Relaxed structures from a DFT study of SiClI3 adsorbed on Ru/Si-terminated CsCl-type RuSi(110)

They can include metastable forms and reference structures, such as a clean host or a free molecule. Learned potentials proposed many of the starting structures, and made any amorphous part.

A slab (ClI3Ru32Si33), relaxed in rev-vdW-DF2 with the first 32 atoms held:
69
Lattice="10.1525 0 0 -3.3842 9.5719 0 0 0 25" pbc="T T F"
Ru 0.846 1.196 6
Si 3.384 1.196 6
Ru 5.922 1.196 6
Si 8.46 1.196 6
Si 0 3.59 6
Ru 2.538 3.59 6
Si 5.076 3.59 6
Ru 7.614 3.59 6
Ru -0.846 5.982 6
Si 1.692 5.982 6
Ru 4.23 5.982 6
Si 6.768 5.982 6
Si -1.692 8.375 6
Ru 0.846 8.375 6
Si 3.384 8.375 6
Ru 5.922 8.375 6
Si 0 0 8.072
Ru 2.538 0 8.072
Si 5.076 0 8.072
Ru 7.614 0 8.072
Ru -0.846 2.393 8.072
Si 1.692 2.393 8.072
Ru 4.23 2.393 8.072
Si 6.768 2.393 8.072
Si -1.692 4.786 8.072
Ru 0.846 4.786 8.072
Si 3.384 4.786 8.072
Ru 5.922 4.786 8.072
Ru -2.538 7.179 8.072
Si 0 7.179 8.072
Ru 2.538 7.179 8.072
Si 5.076 7.179 8.072
Ru 0.801 1.227 10.114
Ru 5.929 1.189 10.087
Ru 2.533 3.58 10.091
Ru 7.607 3.592 10.123
Ru -0.836 5.97 10.111
Ru 4.25 5.974 10.117
Ru 0.871 8.364 10.095
Ru 5.912 8.378 10.088
Si 3.388 1.19 10.167
Si 8.455 1.199 10.191
Si -0.009 3.595 10.223
Si 5.086 3.575 10.185
Si 1.693 5.985 10.174
Si 6.783 5.988 10.206
Si -1.693 8.386 10.163
Si 3.39 8.389 10.182
Ru 2.531 0.019 12.105
Ru 4.237 2.345 12.12
Si 3.425 4.726 12.134
Ru -2.54 7.227 12.122
Ru 4.227 9.569 12.133
Si 6.749 2.38 12.161
Ru 9.28 2.41 12.231
Ru 0.914 4.805 12.161
Ru 5.912 4.797 12.221
Si -0.037 7.23 12.207
Ru 2.515 7.15 12.167
Si 5.076 7.21 12.205
Si 0.025 0.019 12.26
Si 1.707 2.386 12.259
Si 1.677 9.539 12.305
Si -1.611 4.902 12.425
I 1.917 5.921 14.628
Si 8.342 4.76 14.86
I 9.211 2.277 15.017
I 5.745 4.649 14.978
Cl -1.291 5.716 16.644

A slab (ClI3Ru32Si33), relaxed in rev-vdW-DF2 with the first 32 atoms held:
69
Lattice="10.1525 0 0 -3.3842 9.5719 0 0 0 25" pbc="T T F"
Ru 0.846 1.196 6
Si 3.384 1.196 6
Ru 5.922 1.196 6
Si 8.46 1.196 6
Si 0 3.59 6
Ru 2.538 3.59 6
Si 5.076 3.59 6
Ru 7.614 3.59 6
Ru -0.846 5.982 6
Si 1.692 5.982 6
Ru 4.23 5.982 6
Si 6.768 5.982 6
Si -1.692 8.375 6
Ru 0.846 8.375 6
Si 3.384 8.375 6
Ru 5.922 8.375 6
Si 0 0 8.072
Ru 2.538 0 8.072
Si 5.076 0 8.072
Ru 7.614 0 8.072
Ru -0.846 2.393 8.072
Si 1.692 2.393 8.072
Ru 4.23 2.393 8.072
Si 6.768 2.393 8.072
Si -1.692 4.786 8.072
Ru 0.846 4.786 8.072
Si 3.384 4.786 8.072
Ru 5.922 4.786 8.072
Ru -2.538 7.179 8.072
Si 0 7.179 8.072
Ru 2.538 7.179 8.072
Si 5.076 7.179 8.072
Ru 0.876 1.172 10.121
Ru 5.921 1.196 10.088
Ru 2.533 3.592 10.087
Ru 7.615 3.591 10.088
Ru -0.87 6.003 10.114
Ru 4.226 5.986 10.087
Ru 0.819 8.391 10.114
Ru 5.955 8.356 10.121
Si 3.39 1.203 10.192
Si 8.458 1.198 10.184
Si -0.003 3.589 10.176
Si 5.075 3.59 10.165
Si 1.694 5.981 10.182
Si 6.764 5.974 10.191
Si -1.692 8.375 10.222
Si 3.384 8.378 10.176
Ru -0.841 2.391 12.124
Ru 4.236 2.414 12.121
Ru 0.836 4.784 12.124
Ru 5.904 4.773 12.121
Ru 2.537 7.188 12.124
Ru 4.234 9.567 12.124
Ru 2.564 0.009 12.224
Si 5.12 0.014 12.225
Si 10.138 0.01 12.236
Si 1.685 2.438 12.219
Si 8.462 4.74 12.225
Si 0.013 7.169 12.209
Si 5.031 7.17 12.219
Ru 7.614 7.151 12.223
Si 6.777 2.386 12.305
Si 3.377 4.791 12.284
I 2.761 0.555 14.956
I 7.16 6.778 14.954
I 0.975 6.483 15.914
Si -1.024 7.897 16.119
Cl -1.51 8.237 18.098

A slab (ClI3Ru32Si33), relaxed in rev-vdW-DF2 with the first 32 atoms held:
69
Lattice="10.1525 0 0 -3.3842 9.5719 0 0 0 25" pbc="T T F"
Ru 0.846 1.196 6
Si 3.384 1.196 6
Ru 5.922 1.196 6
Si 8.46 1.196 6
Si 0 3.59 6
Ru 2.538 3.59 6
Si 5.076 3.59 6
Ru 7.614 3.59 6
Ru -0.846 5.982 6
Si 1.692 5.982 6
Ru 4.23 5.982 6
Si 6.768 5.982 6
Si -1.692 8.375 6
Ru 0.846 8.375 6
Si 3.384 8.375 6
Ru 5.922 8.375 6
Si 0 0 8.072
Ru 2.538 0 8.072
Si 5.076 0 8.072
Ru 7.614 0 8.072
Ru -0.846 2.393 8.072
Si 1.692 2.393 8.072
Ru 4.23 2.393 8.072
Si 6.768 2.393 8.072
Si -1.692 4.786 8.072
Ru 0.846 4.786 8.072
Si 3.384 4.786 8.072
Ru 5.922 4.786 8.072
Ru -2.538 7.179 8.072
Si 0 7.179 8.072
Ru 2.538 7.179 8.072
Si 5.076 7.179 8.072
Ru 0.849 1.196 10.085
Ru 5.922 1.196 10.087
Ru 2.51 3.614 10.12
Ru 7.615 3.59 10.087
Ru -0.818 5.967 10.114
Ru 4.199 6.001 10.12
Ru 0.87 8.355 10.114
Ru 5.925 8.373 10.085
Si 3.386 1.196 10.177
Si 8.462 1.196 10.166
Si -0.006 3.583 10.192
Si 5.079 3.588 10.184
Si 1.692 5.983 10.221
Si 6.77 5.981 10.177
Si -1.695 8.377 10.182
Si 3.389 8.384 10.191
Ru 2.542 0 12.122
Ru 7.631 0.012 12.122
Ru 4.226 2.394 12.124
Ru 9.3 2.374 12.122
Ru 5.92 4.79 12.124
Ru -2.535 7.175 12.122
Si 5.07 0.042 12.223
Si 1.699 2.347 12.217
Ru 0.824 4.775 12.221
Si 3.4 4.775 12.234
Si 8.42 4.779 12.223
Si -0.016 7.19 12.225
Ru 2.54 7.205 12.22
Si 5.123 7.188 12.216
Si 6.761 2.398 12.302
Si -3.377 9.567 12.295
I 0.626 4.231 14.954
I 2.997 7.582 14.95
Cl -0.618 7.626 15.874
Si 1.05 6.446 16.134
I 1.523 6.113 18.528
